Relaxed crystal structures

ErHg3 (P63/mmc), relaxed in r2SCAN:
{"group": "P6_3/mmc", "cell": {"a": 6.547, "c": 4.916}, "sites": [["Er", "2c", "1/3", "2/3", 0.25], ["Hg", "6h", 0.8331, 0.6662, 0.25]]}

ErHg (Pm-3m), relaxed in r2SCAN:
{"group": "Pm-3m", "cell": {"a": 3.654}, "sites": [["Er", "1a", 0, 0, 0], ["Hg", "1b", 0.5, 0.5, 0.5]]}

LiErHg2 (Fm-3m), relaxed in r2SCAN:
{"group": "Fm-3m", "cell": {"a": 6.983}, "sites": [["Er", "4a", 0, 0, 0], ["Li", "4b", 0.5, 0.5, 0.5], ["Hg", "8c", 0.25, 0.25, 0.25]]}

ErHgGa (P63mc), relaxed in r2SCAN:
{"group": "P6_3mc", "cell": {"a": 4.539, "c": 7.235}, "sites": [["Er", "2a", 0, 0, 0.25], ["Hg", "2b", "1/3", "2/3", 0.043], ["Ga", "2b", "1/3", "2/3", 0.4528]]}

Er2Hg3Ga (P3m1), relaxed in r2SCAN:
{"group": "P3m1", "cell": {"a": 4.608, "c": 7.454}, "sites": [["Er", "1a", 0, 0, 0.245], ["Er", "1a", 0, 0, 0.7498], ["Hg", "1b", "1/3", "2/3", 0.0353], ["Ga", "1c", "2/3", "1/3", 0.9486], ["Hg", "1b", "1/3", "2/3", 0.4438], ["Hg", "1c", "2/3", "1/3", 0.5562]]}

ErHgSn (P63mc), relaxed in r2SCAN:
{"group": "P6_3mc", "cell": {"a": 4.942, "c": 6.928}, "sites": [["Er", "2a", 0, 0, 0.25], ["Hg", "2b", "1/3", "2/3", 0.0482], ["Sn", "2b", "1/3", "2/3", 0.4925]]}

ErHgSn (P63/mmc), relaxed in r2SCAN:
{"group": "P6_3/mmc", "cell": {"a": 4.612, "c": 16.485}, "sites": [["Er", "2a", 0, 0, 0], ["Er", "2b", 0, 0, 0.25], ["Hg", "4f", "1/3", "2/3", 0.1605], ["Sn", "4f", "1/3", "2/3", 0.6029]]}

ErZr3Hg4 (Im-3m), relaxed in r2SCAN:
{"group": "Im-3m", "cell": {"a": 7.079}, "sites": [["Er", "2a", 0, 0, 0], ["Zr", "6b", 0, 0.5, 0.5], ["Hg", "8c", 0.25, 0.25, 0.25]]}

ErHgTl (P63mc), relaxed in r2SCAN:
{"group": "P6_3mc", "cell": {"a": 4.795, "c": 7.508}, "sites": [["Er", "2a", 0, 0, 0.25], ["Hg", "2b", "1/3", "2/3", 0.0657], ["Tl", "2b", "1/3", "2/3", 0.4647]]}

ErPdHg (P-62m), relaxed in r2SCAN:
{"group": "P-62m", "cell": {"a": 7.673, "c": 3.67}, "sites": [["Er", "3g", 0.607, 0, 0.5], ["Hg", "3f", 0.2743, 0, 0], ["Pd", "2c", "1/3", "2/3", 0], ["Pd", "1b", 0, 0, 0.5]]}

ErMgHg2 (Fm-3m), relaxed in r2SCAN:
{"group": "Fm-3m", "cell": {"a": 7.067}, "sites": [["Er", "4a", 0, 0, 0], ["Mg", "4b", 0.5, 0.5, 0.5], ["Hg", "8c", 0.25, 0.25, 0.25]]}

ErMgHg2 (Fm-3m), relaxed in LDA:
{"group": "Fm-3m", "cell": {"a": 6.928}, "sites": [["Er", "4a", 0, 0, 0], ["Mg", "4b", 0.5, 0.5, 0.5], ["Hg", "8c", 0.25, 0.25, 0.25]]}

ErHg2Cd (Fm-3m), relaxed in LDA:
{"group": "Fm-3m", "cell": {"a": 6.926}, "sites": [["Er", "4a", 0, 0, 0], ["Cd", "4b", 0.5, 0.5, 0.5], ["Hg", "8c", 0.25, 0.25, 0.25]]}

ErHg2In (Fm-3m), relaxed in r2SCAN:
{"group": "Fm-3m", "cell": {"a": 7.185}, "sites": [["Er", "4a", 0, 0, 0], ["In", "4b", 0.5, 0.5, 0.5], ["Hg", "8c", 0.25, 0.25, 0.25]]}

ErHg2In (Fm-3m), relaxed in LDA:
{"group": "Fm-3m", "cell": {"a": 7.032}, "sites": [["Er", "4a", 0, 0, 0], ["In", "4b", 0.5, 0.5, 0.5], ["Hg", "8c", 0.25, 0.25, 0.25]]}

ErMg2Hg3 (P-3m1), relaxed in LDA:
{"group": "P-3m1", "cell": {"a": 4.789, "c": 6.19}, "sites": [["Er", "1a", 0, 0, 0], ["Mg", "2d", "1/3", "2/3", 0.329], ["Hg", "1b", 0, 0, 0.5], ["Hg", "2d", "1/3", "2/3", 0.8106]]}

Er3MgHg4 (Im-3m), relaxed in LDA:
{"group": "Im-3m", "cell": {"a": 7.078}, "sites": [["Mg", "2a", 0, 0, 0], ["Er", "6b", 0, 0.5, 0.5], ["Hg", "8c", 0.25, 0.25, 0.25]]}
